Relaxed structures: P3121 AlPO4(0001) on I-42d SiO2(101)

2 cells of AlPO4(0001) on 2 of SiO2(101), with [2-1-10] along [010]; the film is strained by +3.6% and −0.1% in the plane and −1.4% along its normal. The learned potential PET-MAD placed the film on the substrate, for up to three pairs of terminations. DFT then relaxed up to 6 Å on each side of the interface, with the rest of the substrate held and the rest of the film rigid, and the same atoms of each slab alone.

The interface (12 Al, 88 O, 12 P and 20 Si atoms), relaxed in r2SCAN+rVV10:
132
Lattice="4.8856 0 0 0 8.7825 0 0 0 56" pbc="T T F"
O 2.975 2.514 7.299
Si 2.403 2.222 8.691
O 1.163 1.141 8.869
O 3.547 5.538 8.9
Si 4.617 6.591 9.354
O 4.251 8.094 9.389
O 1.742 3.575 9.476
O 1.177 6.148 9.726
Si 4.835 0.843 9.848
O 3.536 1.757 9.837
Si 2.328 4.968 9.866
O 2.955 5.136 11.346
O 0.502 0.658 11.359
Si 0 0.629 12.893
Si 2.443 5.02 12.893
O 1.221 3.969 12.962
O 3.664 8.36 12.962
O 4.359 2.066 13.4
O 1.916 6.458 13.4
O 1.221 0.164 13.838
O 3.664 4.555 13.838
Si 0 3.504 13.908
Si 2.443 7.895 13.908
O 0.527 3.425 15.43
O 2.97 7.816 15.43
O 3.664 2.295 17.022
Si 0 3.347 16.953
O 1.221 6.687 17.022
Si 2.443 7.738 16.953
O 1.916 0.393 17.46
O 4.359 4.784 17.46
O 1.221 2.882 17.898
O 3.664 7.273 17.898
Si 2.443 1.831 17.968
Si 0 6.222 17.968
O 2.97 1.752 19.49
O 0.527 6.143 19.49
Si 2.443 1.673 21.012
Si 0 6.065 21.012
O 1.221 0.622 21.082
O 3.664 5.013 21.082
O 1.916 3.111 21.52
O 4.359 7.502 21.52
Si 4.877 0.15 22.044
O 3.668 1.216 21.957
Si 2.448 4.557 22.016
O 1.221 5.6 21.958
O 3.093 4.595 23.5
O 0.383 8.756 23.602
O 1.064 3.722 24.733
Si 2.445 4.549 24.969
Si 0.166 0.095 25.2
O 4.548 1.582 25.537
O 2.084 6.015 25.556
O 4.04 7.768 25.828
Si 0.097 3.096 25.887
O 1.607 8.621 25.872
O 3.563 3.914 25.982
Si 2.539 7.383 26.276
O 1.022 3.23 27.173
O 2.33 7.177 27.893
Al 2.214 3.309 28.354
O 3.748 2.469 28.457
O 2.601 4.923 28.884
O 0.17 0.339 28.975
P 2.105 6.335 29.176
P 4.66 1.674 29.427
O 0.647 6.29 29.618
O 1.204 2.529 29.729
O 2.914 6.983 30.285
O 3.938 1.807 30.782
Al 4.492 6.728 30.972
Al 2.3 2.279 31.173
O 2.454 3.849 31.885
O 0.04 8.119 31.894
O 4.319 5.475 32.207
O 1.765 1.089 32.252
P 3.441 4.438 32.906
P 0.951 8.775 32.913
O 4.367 3.345 33.467
O 1.924 7.736 33.467
O 0.133 0.636 34.032
O 2.576 5.027 34.032
Al 4.397 2.113 34.703
Al 1.954 6.504 34.703
O 2.797 1.933 35.344
O 0.354 6.325 35.344
O 0.506 2.641 36.031
O 2.949 7.032 36.031
P 1.94 2.416 36.516
P 4.383 6.807 36.516
O 2.451 3.744 37.065
O 0.008 8.135 37.065
O 1.99 1.337 37.598
O 4.433 5.729 37.598
Al 1.021 0.069 38.294
Al 3.464 4.46 38.294
O 4.434 3.178 38.967
O 1.992 7.569 38.967
O 0.052 0.793 39.553
O 2.495 5.185 39.553
P 4.392 2.122 40.071
P 1.949 6.513 40.071
O 2.951 1.928 40.544
O 0.508 6.32 40.544
O 0.345 2.613 41.25
O 2.788 7.004 41.25
Al 1.95 2.417 41.885
Al 4.392 6.808 41.885
O 2.543 3.902 42.569
O 0.1 8.293 42.569
O 1.92 1.157 43.092
O 4.363 5.548 43.092
P 0.958 0.121 43.68
P 3.414 4.501 43.678
O 4.224 3.397 44.339
O 1.793 7.82 44.367
O 0.036 0.761 44.705
O 2.513 5.155 44.718
Al 1.935 6.532 45.546
Al 4.329 2.163 45.559
O 2.755 1.537 46.19
O 0.373 6.17 46.264
O 3.083 7.465 46.728
O 0.571 2.651 46.78
Al 2.167 0.156 47.327
P 2.016 2.612 47.292
O 2.769 3.862 47.323
O 0.509 8.38 47.293
P 4.599 7.03 47.369
O 2.1 1.549 48.433
O 4.359 6.489 48.694

The strained slab of P3121 AlPO4(0001) alone (12 Al, 48 O and 12 P atoms), relaxed in r2SCAN+rVV10:
72
Lattice="4.8856 0 0 0 8.7825 0 0 0 34.56" pbc="T T F"
O 1.955 6.813 6.879
O 4.534 3.002 7.15
P 2.155 6.283 8.212
O 0.312 0.683 8.262
P 4.449 1.935 8.286
Al 4.602 4.384 8.259
O 2.941 4.928 8.316
O 3.003 1.898 8.796
O 0.624 5.863 8.833
O 2.796 7.144 9.329
O 0.303 3.005 9.397
Al 1.876 2.371 10.021
Al 4.365 6.787 10.033
O 2.453 3.77 10.888
O 0.043 8.162 10.872
O 1.788 1.118 11.219
O 4.238 5.477 11.188
P 0.974 0.024 11.893
P 3.403 4.403 11.891
O 4.364 3.349 12.452
O 1.921 7.74 12.452
O 0.131 0.64 13.016
O 2.573 5.031 13.016
Al 4.394 2.117 13.687
Al 1.951 6.508 13.687
O 2.794 1.937 14.328
O 0.351 6.329 14.328
O 0.503 2.645 15.016
O 2.946 7.036 15.016
P 1.937 2.42 15.5
P 4.38 6.811 15.5
O 2.448 3.748 16.049
O 0.006 8.139 16.049
O 1.988 1.341 16.582
O 4.431 5.733 16.582
Al 1.018 0.073 17.278
Al 3.461 4.464 17.278
O 4.432 3.182 17.951
O 1.989 7.573 17.951
O 0.049 0.797 18.537
O 2.492 5.189 18.537
P 4.389 2.126 19.055
P 1.946 6.517 19.055
O 2.948 1.932 19.529
O 0.505 6.324 19.529
O 0.343 2.616 20.234
O 2.785 7.008 20.234
Al 1.947 2.421 20.869
Al 4.39 6.812 20.869
O 2.54 3.906 21.553
O 0.097 8.297 21.553
O 1.918 1.161 22.077
O 4.361 5.552 22.077
P 0.956 0.125 22.664
P 3.411 4.505 22.662
O 4.221 3.401 23.323
O 1.79 7.824 23.351
O 0.034 0.765 23.689
O 2.51 5.159 23.702
Al 4.326 2.167 24.543
Al 1.932 6.536 24.53
O 2.752 1.541 25.174
O 0.37 6.173 25.248
O 3.081 7.469 25.712
O 0.568 2.654 25.765
Al 2.165 0.16 26.311
P 2.013 2.616 26.277
O 2.766 3.866 26.308
O 0.507 8.384 26.277
P 4.596 7.034 26.353
O 2.097 1.552 27.417
O 4.356 6.493 27.678

The interface (12 Al, 88 O, 12 P and 20 Si atoms), relaxed in r2SCAN+rVV10:
132
Lattice="4.8856 0 0 0 8.7825 0 0 0 56" pbc="T T F"
O 3.471 1.871 7.067
O 1.541 0.352 8.374
Si 2.915 1.295 8.358
O 3.87 0.234 9.244
Si 0.502 8.669 9.44
O 2.584 2.355 9.622
O 0.559 7.13 9.956
O 0.92 0.89 11.048
Si 2.225 2.09 11.126
O 3.503 5.454 11.134
Si 4.727 6.505 11.286
O 1.783 3.451 11.854
O 3.39 1.501 12.078
O 1.043 5.884 12.145
O 4.137 7.806 12.069
Si 2.345 4.955 12.172
Si 4.64 0.529 12.258
O 0.527 0.708 13.653
O 2.97 5.099 13.653
Si 0 0.629 15.176
O 1.221 3.969 15.245
Si 2.443 5.02 15.176
O 3.664 8.36 15.245
O 4.359 2.066 15.683
O 1.916 6.458 15.683
O 1.221 0.164 16.121
O 3.664 4.555 16.121
Si 0 3.504 16.191
Si 2.443 7.895 16.191
O 0.527 3.425 17.713
O 2.97 7.816 17.713
Si 0 3.347 19.236
Si 2.443 7.738 19.236
O 3.664 2.295 19.305
O 1.221 6.687 19.305
O 1.916 0.393 19.743
O 4.359 4.784 19.743
O 1.221 2.882 20.181
O 3.664 7.273 20.181
Si 2.443 1.831 20.251
Si 0 6.222 20.251
O 2.97 1.752 21.773
O 0.527 6.143 21.773
Si 4.882 5.742 23.249
Si 3.162 1.404 23.342
O 2.196 0.124 23.548
O 3.353 5.248 23.47
O 0.874 4.463 23.691
O 4.642 0.929 23.814
O 0.223 7.105 24.072
O 2.786 2.725 24.227
Si 2.348 4.29 24.327
Si 0.823 8.582 24.311
O 2.188 4.808 25.86
O 1.259 8.55 25.876
O 0.212 6.365 26.932
Si 1.061 4.943 27.046
O 4.086 0.441 27.111
O 0.192 3.588 27.111
Si 0.312 8.021 27.082
Al 4.317 2.117 27.741
O 1.997 5.124 28.436
O 2.845 2.791 28.455
O 0.965 8.111 28.61
O 0.206 1.63 29.269
P 2.64 4.016 29.339
P 0.264 0.18 29.718
O 3.936 4.541 29.983
O 3.774 8.358 30.023
O 1.683 3.698 30.466
O 1.095 0.071 30.97
Al 0.268 4.306 31.255
Al 2.745 8.663 31.406
O 0.75 5.814 32.033
O 3.229 1.401 32.057
O 0.035 3.135 32.535
O 2.638 7.407 32.591
P 4.114 1.99 33.146
P 1.665 6.36 33.14
O 0.132 0.872 33.692
O 2.575 5.263 33.692
O 3.227 2.554 34.257
O 0.784 6.945 34.257
Al 2.605 4.031 34.928
Al 0.162 8.422 34.928
O 1.005 3.851 35.569
O 3.448 8.243 35.569
O 1.157 0.168 36.257
O 3.6 4.559 36.257
P 0.148 4.334 36.74
P 2.591 8.725 36.74
O 3.102 1.271 37.29
O 0.659 5.662 37.29
O 0.199 3.255 37.823
O 2.641 7.647 37.823
Al 4.115 1.987 38.518
Al 1.672 6.378 38.518
O 0.2 0.705 39.192
O 2.643 5.096 39.192
O 3.146 2.711 39.778
O 0.703 7.103 39.778
P 2.6 4.04 40.296
P 0.157 8.431 40.296
O 1.159 3.846 40.769
O 3.602 8.238 40.769
O 0.996 0.139 41.475
O 3.439 4.53 41.475
Al 0.158 4.335 42.11
Al 2.6 8.726 42.11
O 3.194 1.429 42.794
O 0.751 5.82 42.794
O 0.128 3.075 43.317
O 2.571 7.466 43.317
P 4.065 2.028 43.903
P 1.609 6.431 43.905
O 4.875 0.923 44.564
O 2.444 5.346 44.592
O 3.164 2.682 44.943
O 0.687 7.07 44.93
Al 2.586 4.059 45.771
Al 0.094 8.472 45.784
O 3.406 7.846 46.415
O 1.024 3.696 46.489
O 1.222 0.177 47.005
O 3.734 4.992 46.953
P 2.667 0.139 47.517
O 3.42 1.389 47.548
O 1.16 5.907 47.518
P 0.364 4.557 47.594
Al 2.818 6.465 47.552
O 2.751 7.858 48.658
O 0.124 4.016 48.919
